Relaxed structures from a DFT study of these cases:
- Hf on In's site near the interface of amorphous Al2O3 on amorphous In3GaZn2O8
- Hf on In's site with added H near the interface of amorphous Al2O3 on amorphous In3GaZn2O8

They can include metastable forms and reference structures, such as a clean host or a free molecule. Learned potentials proposed many of the starting structures, and made any amorphous part.

A periodic cell (Al52Ga10HHfIn29O158Zn20, charge +2), relaxed in r2SCAN:
271
Lattice="11 0 0 0 11 0 0 0 26.1985" pbc="T T T"
O 0.331 10.068 0.211
O 7.534 9.475 0.253
In 8.239 3.517 0.4
In 2.551 3.75 0.635
O 5.543 7.155 0.621
Zn 6.924 0.236 0.809
Zn 3.597 0.338 0.773
O 9.22 5.183 1.012
Ga 5.728 5.268 1.044
In 3.471 7.453 1.101
In 9.394 9.117 1.075
O 5.979 3.199 1.157
O 1.322 7.734 1.168
O 3.851 5.216 1.42
In 0.082 6.04 1.41
Zn 0.048 2.445 1.614
O 9.185 2.237 1.712
O 3.273 9.673 1.737
O 3.297 2.042 1.912
Zn 1.338 9.715 1.949
O 1.04 3.991 2.277
O 5.839 0.111 2.44
O 9.433 7.502 2.411
O 0.859 0.802 2.544
O 8.845 10.528 2.572
Zn 8.445 5.743 2.703
In 5.328 2.128 2.789
O 6.513 5.626 2.768
O 3.956 7.262 3.171
Zn 4.115 5.183 3.409
Ga 10.325 0.122 3.476
Ga 2.329 1.546 3.453
Zn 8.87 2.747 3.523
O 0.56 6.524 3.628
O 0.23 9.455 3.622
In 4.293 9.468 3.555
O 7.163 1.982 3.931
O 9.431 4.522 4.014
Ga 10.188 7.753 4.111
In 7.264 10.706 4.127
O 4.685 3.517 4.226
O 6.146 8.935 4.241
O 3.515 0.365 4.277
In 0.633 4.448 4.316
Zn 2.312 7.127 4.258
O 10.052 1.516 4.604
In 6.389 6.893 4.559
O 2.646 5.301 4.83
O 1.761 2.578 4.876
O 8.528 7.136 5.015
O 2.954 8.71 5.213
Zn 1.193 9.502 5.33
In 6.322 2.879 5.618
O 8.813 10.179 5.585
O 6.832 4.992 5.693
O 10.841 8.124 5.905
Zn 4.288 0.519 6.025
O 6.318 0.514 5.957
In 8.941 5.03 6.042
In 3.16 3.848 6.122
O 0.081 4.826 6.327
O 5.192 6.954 6.312
In 9.159 1.06 6.453
Zn 1.176 1.572 6.49
O 4.532 2.378 6.643
O 8.149 2.964 6.754
In 8.857 8.421 6.811
O 1.282 10.644 6.831
Zn 0.378 6.57 7.033
In 3.857 8.244 7.099
Zn 5.852 5.463 7.322
O 10.652 1.809 7.599
O 4.309 10.299 7.608
O 2.117 2.853 7.7
O 9.346 6.463 7.657
O 1.772 7.764 7.865
In 6.423 10.793 7.948
O 7.16 8.797 7.987
O 4.168 4.728 8.115
Ga 0.908 9.48 8.166
O 8.325 0.569 8.365
In 3.977 2.593 8.706
In 7.776 2.77 8.837
O 10.161 9.195 8.798
O 5.919 1.7 8.936
In 0.398 3.039 9.047
O 6.823 4.849 8.958
Zn 8.663 5.593 9.239
O 4.347 8.024 9.26
O 9.465 3.848 9.663
Zn 2.235 7.508 9.79
In 6.544 8.112 9.826
O 1.789 9.706 9.793
In 3.901 10.156 9.757
O 3.24 1.137 10.044
In 9.316 0.062 10.094
In 4.845 5.23 10.052
Ga 10.132 8.049 10.325
O 5.991 10.119 10.327
O 1.864 3.721 10.372
O 8.47 7.192 10.414
O 10.823 1.413 10.452
O 0.512 6.901 10.603
Zn 1.451 0.454 10.668
O 4.668 3.295 10.784
O 7.966 1.65 10.853
Zn 5.996 1.775 10.926
O 3.195 6.36 11.089
O 5.941 6.565 11.252
O 9.849 9.516 11.505
Ga 2.994 2.699 11.55
In 9.315 2.899 11.776
In 1.437 5.287 11.814
O 3.58 9.448 11.92
Zn 7.855 6.348 12.152
Hf 4.371 7.611 12.266
O 2.094 1.24 12.358
O 10.866 4.003 12.405
Zn 5.635 10.367 12.369
O 7.904 4.455 12.524
O 5.328 1.19 12.638
O 2.944 4.064 12.815
O 6.052 8.592 12.832
H 5.459 3.796 13.025
O 9.994 1.428 13.339
Ga 9.898 8.952 13.28
O 8.599 7.618 13.464
Ga 0.811 1.451 13.626
In 2.389 9.566 13.634
O 0.622 8.379 13.697
O 5.603 3.723 13.985
O 0.942 5.667 13.988
O 3.502 7.49 13.96
Al 10.979 4.228 14.132
Al 7.634 4.155 14.242
Ga 6.006 1.679 14.262
Zn 3.655 4.334 14.487
O 7.682 2.4 14.562
In 7.119 8.669 14.614
O 1.246 10.968 14.626
O 0.957 2.901 14.742
O 6.434 10.694 14.715
O 9.374 9.899 14.812
O 9.42 4.535 14.898
Al 0.725 7.089 14.924
In 9.155 1.052 15.26
O 7.214 5.607 15.286
O 3.04 9.375 15.641
O 10.169 7.245 15.802
O 4.031 5.756 15.87
Al 8.917 5.963 15.884
Al 3.634 7.632 15.851
O 5.614 7.691 15.915
O 5.25 1.587 16
O 1.911 6.904 16.182
O 3.003 3.538 16.287
Al 9.753 8.945 16.314
Al 1.823 10.518 16.306
Al 6.178 0.105 16.432
Al 5.749 5.859 16.365
Al 1.201 2.646 16.526
O 8.054 8.461 16.608
O 10.38 2.087 16.692
Al 2.32 5.216 16.711
O 7.884 0.372 16.873
O 2.053 1.153 16.887
O 0.269 9.707 16.939
Al 4.521 2.873 17.006
O 0.626 4.341 17.004
O 5.727 4.178 17.171
Al 9.764 3.586 17.436
O 8.858 5.149 17.448
O 5.471 9.821 17.383
Al 6.516 8.256 17.493
O 3.829 7.751 17.844
O 8.028 2.886 17.855
O 6.602 6.405 17.937
Al 7.248 4.464 18.093
O 2.577 10.243 18.173
Al 7.916 1.245 18.41
Al 4.074 9.397 18.367
O 4.168 2.062 18.495
O 2.522 5.321 18.452
Al 2.507 1.139 18.737
Al 0.812 9.629 18.686
O 1.404 2.606 18.789
Al 2.695 6.976 18.967
O 6.426 0.612 19.14
Al 1.095 4.396 19.129
O 10.181 3.517 19.206
O 1.311 8.012 19.166
O 6.794 8.547 19.241
O 10.135 9.117 19.287
O 9.325 0.91 19.416
O 0.009 5.773 19.448
O 0.802 0.237 19.545
Al 10.876 1.874 19.562
Al 7.187 6.815 19.695
O 7.484 4.774 19.847
Al 10.64 7.458 19.924
Al 5.045 1.561 19.993
Al 9.409 5.063 19.992
O 8.899 6.834 20.037
O 4.501 9.371 20.142
Al 6.347 9.996 20.306
Al 9.452 10.365 20.29
O 3.322 0.882 20.413
O 3.409 6.798 20.56
O 1.816 4.333 20.91
O 5.902 6.405 20.866
O 5.902 2.852 20.968
O 7.939 10.231 21.076
O 0.432 1.923 21.283
Al 6.101 4.654 21.329
Al 4.803 7.777 21.316
O 5.545 0.383 21.386
Al 0.939 0.21 21.486
O 2.043 9.829 21.543
Al 3.762 10.482 21.503
O 0.122 7.442 21.636
O 9.813 4.653 21.656
Al 2.92 5.518 21.662
O 10.393 10.425 21.751
O 6.143 8.805 21.962
Al 1.355 3.115 22.108
O 4.338 4.587 22.207
Al 6.486 1.69 22.313
Al 1.669 8.173 22.403
Al 0.087 5.775 22.554
O 3.599 8.304 22.587
O 8.148 2.292 22.694
Al 7.526 9.585 22.67
O 7.156 4.863 22.827
O 1.867 6.326 22.82
O 2.745 2.425 23.009
Al 8.783 4.085 22.983
O 0.624 4.068 23.345
O 3.955 10.925 23.305
O 0.998 0.434 23.437
Al 10.418 10.006 23.447
Al 4.121 3.413 23.521
O 8.947 8.906 23.485
O 6.999 0.092 23.574
O 5.562 2.396 23.691
O 9.802 5.892 23.802
Al 2.63 0.875 23.893
O 0.712 8.817 23.871
O 4.967 6.441 24.064
Al 6.514 5.765 24.235
Al 4.104 7.909 24.217
Al 8.516 1.502 24.27
Al 9.21 7.383 24.436
Al 5.383 10.801 24.361
O 9.809 0.327 24.582
O 9.314 3.357 24.606
O 5.348 9.096 24.823
O 7.513 7.114 24.85
Al 0.037 3.869 24.971
O 3.983 3.393 25.303
Al 0.507 0.615 25.372
O 2.779 8.042 25.352
O 2.324 0.625 25.569
Al 5.662 2.591 25.594
O 6.557 4.6 25.571
Al 0.988 8.408 25.631
O 7.433 1.784 25.662
O 5.163 0.766 25.841
O 10.232 7.767 25.818
Al 6.511 8.211 25.834
O 0.441 2.346 25.86
O 0.993 4.967 25.974

A periodic cell (Al52Ga10HHfIn29O158Zn20, charge +2), relaxed in r2SCAN:
271
Lattice="11 0 0 0 11 0 0 0 26.1985" pbc="T T T"
O 7.536 9.476 0.25
O 0.333 10.07 0.211
In 8.236 3.514 0.404
In 2.55 3.743 0.631
O 5.541 7.155 0.621
Zn 6.934 0.239 0.805
Zn 3.607 0.332 0.769
O 9.226 5.176 1.009
Ga 5.726 5.266 1.04
In 3.469 7.447 1.101
In 9.396 9.12 1.073
O 5.98 3.193 1.155
O 1.32 7.734 1.173
O 3.849 5.211 1.417
In 0.085 6.036 1.413
Zn 0.048 2.439 1.617
O 9.184 2.232 1.711
O 3.272 9.67 1.732
O 3.296 2.038 1.904
Zn 1.337 9.72 1.947
O 1.042 3.981 2.281
O 5.84 0.109 2.43
O 9.432 7.497 2.4
O 0.857 0.794 2.549
O 8.842 10.53 2.567
Zn 8.446 5.739 2.696
In 5.324 2.123 2.786
O 6.516 5.62 2.758
O 3.964 7.252 3.168
Ga 2.331 1.542 3.445
Zn 4.105 5.174 3.404
Ga 10.318 0.117 3.485
Zn 8.871 2.743 3.522
In 4.296 9.47 3.543
O 0.555 6.514 3.625
O 0.219 9.447 3.611
O 7.161 1.98 3.924
O 9.432 4.519 4.012
Ga 10.182 7.745 4.1
In 7.261 10.707 4.12
O 4.68 3.513 4.225
Zn 2.311 7.118 4.245
O 6.144 8.94 4.238
O 3.539 0.378 4.263
In 0.629 4.439 4.321
In 6.379 6.891 4.538
O 10.05 1.516 4.61
O 2.636 5.294 4.828
O 1.759 2.568 4.869
O 8.517 7.132 4.996
O 2.945 8.713 5.181
Zn 1.178 9.488 5.316
In 6.328 2.874 5.615
O 8.828 10.177 5.56
O 6.829 4.984 5.677
O 10.833 8.111 5.892
Zn 4.295 0.518 6.02
O 6.339 0.522 5.967
In 8.933 5.033 6.034
In 3.167 3.833 6.107
O 0.073 4.808 6.344
O 5.174 6.947 6.278
In 9.135 1.051 6.452
Zn 1.177 1.54 6.465
O 4.542 2.372 6.644
O 8.159 2.965 6.755
In 8.85 8.422 6.788
O 1.311 10.622 6.815
Zn 0.374 6.563 7.035
In 3.844 8.258 7.061
Zn 5.833 5.461 7.291
O 10.661 1.726 7.604
O 9.333 6.469 7.636
O 4.294 10.318 7.606
O 2.113 2.829 7.674
O 1.753 7.762 7.858
O 7.145 8.816 7.934
In 6.394 10.818 7.973
O 4.157 4.715 8.092
Ga 0.9 9.472 8.152
O 8.305 0.583 8.38
In 3.963 2.577 8.703
In 7.76 2.783 8.835
O 10.153 9.216 8.796
O 6.823 4.841 8.924
O 5.909 1.72 8.968
In 0.376 3.044 8.977
Zn 8.649 5.62 9.225
O 4.305 8.011 9.168
O 9.468 3.872 9.643
In 6.527 8.117 9.749
Zn 2.308 7.524 9.792
O 1.757 9.716 9.791
In 3.862 10.116 9.768
In 4.844 5.236 10.011
In 9.299 0.078 10.104
O 3.224 1.126 10.056
O 1.819 3.694 10.329
Ga 10.17 8.076 10.325
O 5.974 10.113 10.27
O 8.516 7.219 10.393
O 10.785 1.46 10.472
O 0.562 6.929 10.583
Zn 1.403 0.451 10.651
O 4.625 3.31 10.778
O 7.961 1.702 10.872
Zn 5.996 1.855 10.972
O 3.245 6.351 11.111
O 6.011 6.606 11.101
Ga 2.956 2.661 11.525
O 9.882 9.541 11.518
In 9.367 2.942 11.734
In 1.434 5.278 11.713
O 3.641 9.329 11.928
Zn 7.871 6.402 12.117
O 2.044 1.202 12.34
Zn 5.484 10.295 12.251
O 10.782 4.206 12.443
Hf 4.501 7.356 12.46
O 7.867 4.501 12.555
O 5.343 1.153 12.659
O 2.759 3.957 12.816
H 5.649 4.975 12.861
O 6.046 8.593 12.878
Ga 9.918 8.956 13.296
O 9.961 1.518 13.377
O 5.145 5.581 13.422
O 8.612 7.629 13.466
Ga 0.805 1.413 13.648
In 2.424 9.505 13.617
O 0.62 8.334 13.697
O 3.36 7.506 14.047
Al 0.088 4.252 14.161
O 1.161 5.62 14.161
Ga 6.063 1.432 14.288
Al 7.897 4.234 14.277
Zn 3.428 4.864 14.277
O 7.531 2.524 14.544
In 7.137 8.664 14.627
O 1.239 10.912 14.601
O 0.941 2.858 14.755
O 9.376 9.927 14.818
O 6.487 10.679 14.844
O 9.536 4.597 14.957
Al 0.787 7.105 14.977
In 9.14 1.109 15.285
O 7.284 5.577 15.331
O 3.064 9.413 15.674
O 10.205 7.28 15.813
O 3.979 5.793 15.941
Al 3.605 7.669 15.928
O 5.62 7.681 15.912
O 5.248 1.589 15.993
Al 8.954 6.03 15.97
O 2.947 3.562 16.325
Al 5.74 5.852 16.319
O 1.887 6.96 16.317
Al 9.764 8.975 16.321
Al 1.819 10.527 16.295
Al 1.23 2.671 16.54
Al 6.189 0.143 16.573
O 8.071 8.428 16.617
O 10.374 2.11 16.71
Al 2.308 5.226 16.754
O 7.924 0.412 16.899
O 2.041 1.153 16.885
Al 4.48 2.902 16.962
O 0.602 4.354 17.038
O 0.272 9.731 16.951
O 5.724 4.181 17.125
O 5.474 9.802 17.41
Al 9.802 3.624 17.462
O 8.888 5.187 17.506
Al 6.509 8.233 17.497
O 8.042 2.929 17.849
O 6.595 6.392 17.931
O 3.844 7.764 17.882
Al 7.237 4.497 18.078
O 2.578 10.261 18.198
Al 7.946 1.3 18.432
Al 4.067 9.409 18.392
O 4.173 2.072 18.464
O 2.518 5.324 18.494
Al 2.516 1.152 18.729
Al 0.816 9.645 18.697
O 1.408 2.61 18.802
Al 2.683 6.987 18.981
O 6.423 0.637 19.074
O 10.191 3.527 19.235
Al 1.094 4.403 19.16
O 1.311 8.034 19.196
O 6.794 8.538 19.243
O 10.13 9.128 19.285
O 9.327 0.939 19.449
O 0.012 5.789 19.468
O 0.79 0.242 19.567
Al 10.887 1.885 19.583
Al 7.185 6.811 19.705
O 7.474 4.79 19.845
Al 10.638 7.473 19.939
Al 5.051 1.582 19.966
Al 9.406 5.079 19.995
O 8.895 6.847 20.053
O 4.504 9.381 20.157
Al 6.349 9.982 20.308
Al 9.461 10.378 20.293
O 3.338 0.903 20.4
O 3.402 6.811 20.575
O 1.812 4.337 20.93
O 5.896 6.413 20.876
O 5.908 2.861 20.956
O 7.941 10.233 21.065
O 0.434 1.929 21.303
Al 6.1 4.661 21.328
Al 4.797 7.783 21.329
O 5.568 0.396 21.352
Al 0.933 0.214 21.502
Al 3.769 10.51 21.493
O 2.054 9.848 21.554
O 9.811 4.665 21.66
Al 2.919 5.525 21.672
O 0.119 7.457 21.651
O 10.389 10.427 21.763
O 6.145 8.813 21.963
Al 1.356 3.119 22.126
O 4.339 4.589 22.207
Al 6.491 1.699 22.304
Al 1.674 8.181 22.409
Al 0.086 5.782 22.559
O 3.597 8.305 22.601
O 8.152 2.298 22.691
Al 7.532 9.591 22.665
O 7.155 4.867 22.828
O 1.863 6.332 22.829
O 2.749 2.428 23.016
Al 8.786 4.095 22.988
O 3.972 10.941 23.291
O 1.002 0.44 23.446
O 0.621 4.074 23.356
Al 4.125 3.417 23.521
O 8.944 8.905 23.487
Al 10.414 10.002 23.457
O 7.001 0.095 23.563
O 5.568 2.402 23.684
O 9.795 5.889 23.807
Al 2.639 0.875 23.894
O 0.717 8.825 23.877
O 4.965 6.438 24.068
Al 6.513 5.765 24.236
Al 4.103 7.906 24.225
Al 8.523 1.511 24.267
Al 9.205 7.382 24.44
Al 5.391 10.8 24.357
O 9.81 0.329 24.584
O 9.314 3.356 24.609
O 5.347 9.097 24.825
O 7.51 7.114 24.854
Al 0.035 3.871 24.98
O 3.987 3.393 25.302
Al 0.513 0.616 25.369
O 2.778 8.039 25.358
O 2.331 0.619 25.568
Al 5.664 2.589 25.59
O 6.557 4.599 25.571
Al 0.988 8.409 25.634
O 7.435 1.783 25.658
O 5.167 0.766 25.833
O 10.233 7.769 25.815
Al 6.51 8.213 25.836
O 0.449 2.346 25.863
O 0.996 4.968 25.978

A periodic cell (Al52Ga10HHfIn29O158Zn20, charge +2), relaxed in r2SCAN:
271
Lattice="11 0 0 0 11 0 0 0 26.1985" pbc="T T T"
O 7.524 9.472 0.25
O 0.316 10.068 0.209
In 8.246 3.506 0.39
In 2.542 3.756 0.637
O 5.55 7.148 0.63
Zn 6.912 0.228 0.819
Zn 3.576 0.351 0.756
O 9.194 5.183 1.023
Ga 5.727 5.261 1.055
In 3.47 7.445 1.086
In 9.38 9.114 1.078
O 5.97 3.191 1.174
O 1.316 7.733 1.169
O 3.848 5.214 1.422
In 0.057 6.045 1.391
Zn 0.043 2.441 1.609
O 9.18 2.235 1.723
O 3.261 9.683 1.714
O 3.295 2.041 1.914
Zn 1.327 9.713 1.945
O 1.032 3.984 2.272
O 9.402 7.502 2.419
O 5.838 0.094 2.461
O 0.858 0.793 2.544
O 8.82 10.528 2.574
Zn 8.425 5.736 2.715
In 5.318 2.119 2.812
O 6.49 5.626 2.8
O 3.96 7.271 3.15
Zn 4.144 5.203 3.413
Ga 10.308 0.129 3.46
Ga 2.332 1.533 3.451
Zn 8.851 2.746 3.531
In 4.315 9.495 3.505
O 0.535 6.513 3.604
O 0.2 9.453 3.613
O 7.149 1.972 3.959
O 9.413 4.52 4.027
Ga 10.174 7.747 4.113
O 4.692 3.531 4.246
Zn 2.288 7.129 4.178
In 7.265 10.693 4.161
O 3.559 0.394 4.282
In 0.629 4.445 4.305
O 6.125 8.931 4.289
O 10.04 1.513 4.6
In 6.404 6.895 4.608
O 2.65 5.322 4.827
O 1.762 2.572 4.866
O 8.536 7.14 5.044
O 2.909 8.74 5.104
Zn 1.15 9.53 5.319
O 8.831 10.166 5.603
In 6.329 2.878 5.652
O 6.828 5.008 5.743
O 10.875 8.108 5.904
O 6.321 0.491 5.992
Zn 4.306 0.502 6.059
In 3.171 3.833 6.082
In 8.953 5.023 6.064
O 0.099 4.819 6.314
O 5.187 6.969 6.378
In 9.175 1.057 6.462
Zn 1.224 1.56 6.495
O 4.53 2.373 6.655
O 8.169 2.96 6.766
O 1.397 10.624 6.839
In 3.804 8.294 6.947
In 8.905 8.418 6.852
Zn 0.417 6.561 7.022
Zn 5.848 5.46 7.379
O 10.7 1.75 7.595
O 4.317 10.215 7.648
O 2.129 2.885 7.684
O 9.399 6.45 7.666
O 1.884 7.759 7.865
O 7.185 8.754 8.005
In 6.449 10.773 7.987
O 4.216 4.748 8.218
Ga 0.995 9.49 8.197
O 8.36 0.558 8.373
In 3.972 2.622 8.729
O 10.241 9.164 8.77
O 5.922 1.705 8.909
In 7.783 2.759 8.864
O 6.898 4.814 8.976
In 0.407 2.996 9.053
Zn 8.725 5.585 9.253
O 9.503 3.832 9.673
Zn 2.329 7.434 9.789
O 4.383 8.127 9.813
O 1.841 9.684 9.834
In 3.971 10.22 9.847
In 6.705 8.23 9.934
O 3.216 1.138 10.046
In 9.307 0.083 10.131
In 5.019 5.094 10.165
O 6.12 10.264 10.235
Ga 10.243 8.058 10.322
O 1.891 3.606 10.383
O 8.582 7.206 10.415
O 10.837 1.4 10.457
O 0.602 6.876 10.578
Zn 1.437 0.423 10.673
O 4.699 3.178 10.796
Zn 6.008 1.556 10.927
O 7.977 1.663 10.857
O 3.253 6.198 11.127
O 6.069 6.562 11.211
O 9.915 9.532 11.488
Ga 3.055 2.608 11.593
In 9.283 2.924 11.831
In 1.465 5.182 11.756
Hf 4.445 7.677 11.96
Zn 7.957 6.346 12.133
O 3.658 9.588 12.053
O 2.098 1.137 12.398
O 10.849 4.044 12.428
O 7.948 4.496 12.535
O 5.285 1.242 12.714
O 6.052 8.55 12.777
O 2.864 3.937 12.873
Zn 5.508 10.392 12.92
O 9.992 1.412 13.296
Ga 9.906 9.019 13.281
O 8.66 7.641 13.421
Ga 0.796 1.495 13.627
In 2.309 9.72 13.572
O 0.63 8.421 13.691
H 2.816 6.648 13.757
O 3.469 7.369 13.794
O 1.004 5.729 13.983
Al 10.995 4.297 14.149
Ga 5.907 2.082 14.215
O 5.684 3.92 14.213
Al 7.542 4.238 14.241
Zn 3.813 4.32 14.412
O 7.709 2.442 14.483
In 7.124 8.475 14.603
O 1.173 0.016 14.671
O 0.92 2.93 14.747
O 6.387 10.444 14.697
O 9.387 9.93 14.818
O 9.441 4.584 14.934
Al 0.691 7.143 14.936
In 9.136 1.085 15.223
O 7.259 5.749 15.299
O 3.021 9.363 15.547
O 10.162 7.281 15.822
O 5.245 1.573 15.923
O 4.011 5.792 15.864
Al 8.942 5.981 15.937
Al 3.633 7.661 15.917
O 5.57 7.696 15.922
O 1.914 6.934 16.156
Al 6.151 0.071 16.311
O 3.012 3.542 16.266
Al 9.731 8.986 16.323
Al 1.819 10.519 16.301
Al 5.742 5.851 16.351
Al 1.206 2.656 16.52
O 8.048 8.461 16.622
O 10.373 2.085 16.689
Al 2.345 5.217 16.673
O 7.835 0.392 16.808
O 2.066 1.159 16.871
O 0.27 9.707 16.939
Al 4.53 2.866 16.961
O 0.632 4.354 17.002
O 5.723 4.187 17.179
Al 9.747 3.58 17.422
O 5.46 9.848 17.379
O 8.851 5.153 17.488
Al 6.503 8.276 17.494
O 8.014 2.885 17.844
O 3.81 7.786 17.847
O 6.58 6.42 17.939
Al 7.234 4.462 18.106
O 2.575 10.243 18.143
Al 7.898 1.23 18.366
O 2.52 5.339 18.424
Al 4.081 9.427 18.384
O 4.19 2.05 18.457
Al 2.518 1.151 18.71
Al 0.804 9.632 18.679
O 1.405 2.608 18.767
Al 2.684 6.985 18.964
Al 1.09 4.405 19.09
O 6.441 0.608 19.164
O 10.177 3.515 19.192
O 1.304 8.021 19.17
O 6.781 8.562 19.244
O 10.123 9.118 19.275
O 9.318 0.897 19.373
O 0.006 5.778 19.442
O 0.803 0.236 19.534
Al 10.871 1.871 19.535
Al 7.176 6.825 19.688
O 7.469 4.776 19.854
Al 10.629 7.462 19.919
Al 5.052 1.568 19.972
Al 9.403 5.064 19.976
O 8.889 6.836 20.028
O 4.496 9.384 20.151
Al 6.348 10.013 20.31
Al 9.44 10.368 20.276
O 3.329 0.89 20.384
O 3.408 6.803 20.55
O 1.817 4.333 20.886
O 5.899 6.418 20.873
O 5.886 2.863 20.962
O 7.938 10.235 21.085
O 0.425 1.924 21.262
Al 6.095 4.665 21.326
Al 4.796 7.787 21.315
O 5.535 0.395 21.394
Al 0.929 0.211 21.469
O 2.048 9.842 21.546
Al 3.762 10.507 21.498
O 9.799 4.657 21.647
Al 2.913 5.519 21.648
O 0.113 7.45 21.631
O 10.388 10.421 21.735
O 6.132 8.817 21.972
Al 1.35 3.117 22.084
O 4.33 4.595 22.209
Al 6.466 1.71 22.302
Al 1.664 8.174 22.397
Al 0.078 5.775 22.541
O 3.589 8.29 22.589
O 8.134 2.285 22.688
Al 7.522 9.585 22.674
O 7.147 4.859 22.829
O 1.856 6.323 22.805
O 2.738 2.423 22.994
Al 8.772 4.072 22.972
O 0.618 4.062 23.329
O 3.947 10.926 23.307
O 0.98 0.435 23.428
Al 10.414 10.006 23.434
Al 4.109 3.416 23.519
O 8.944 8.903 23.484
O 7.001 0.091 23.589
O 5.553 2.4 23.693
O 9.809 5.894 23.801
Al 2.613 0.876 23.882
O 0.707 8.817 23.869
O 4.963 6.435 24.087
Al 6.509 5.754 24.242
Al 4.097 7.903 24.215
Al 8.477 1.468 24.258
Al 9.208 7.38 24.434
Al 5.375 10.8 24.364
O 9.794 0.319 24.572
O 9.301 3.362 24.598
O 7.512 7.106 24.85
O 5.338 9.093 24.827
Al 0.027 3.866 24.954
O 3.969 3.389 25.303
O 2.769 8.036 25.349
Al 0.487 0.616 25.361
O 2.304 0.629 25.558
Al 5.653 2.595 25.602
O 6.546 4.586 25.578
Al 0.979 8.41 25.628
O 7.423 1.779 25.668
O 5.157 0.765 25.845
O 10.226 7.758 25.824
Al 6.506 8.203 25.829
O 0.419 2.344 25.855
O 0.978 4.962 25.968
